Relaxed structures: Fm-3m Al(111) on R-3c Al2O3(0001)

3 cells of Al(111) on 1 of Al2O3(0001), with [11-2] along [1-210]; the film is strained by −2.5% and −2.5% in the plane and +2.1% along its normal. The learned potential PET-MAD placed the film on the substrate, for up to three pairs of terminations. DFT then relaxed up to 6 Å on each side of the interface, with the rest of the substrate held and the rest of the film rigid, and the same atoms of each slab alone.

The strained slab of Fm-3m Al(111) alone (Al18), relaxed in r2SCAN+rVV10:
18
Lattice="4.7491 0 0 -2.3745 4.1128 0 0 0 25.6" pbc="T T F"
Al 2 0.011 6.921
Al -0.375 1.382 6.92
Al 1.999 2.753 6.922
Al 3.591 0.008 9.28
Al 1.217 1.379 9.28
Al -1.158 2.749 9.279
Al 0.42 0.01 11.626
Al 2.794 1.381 11.626
Al 0.42 2.752 11.626
Al 2.003 0.01 13.971
Al -0.372 1.381 13.971
Al 2.003 2.752 13.971
Al 3.591 0.005 16.316
Al 1.216 1.376 16.316
Al -1.158 2.747 16.316
Al 0.425 0.001 18.68
Al 2.8 1.372 18.68
Al 0.425 2.743 18.68
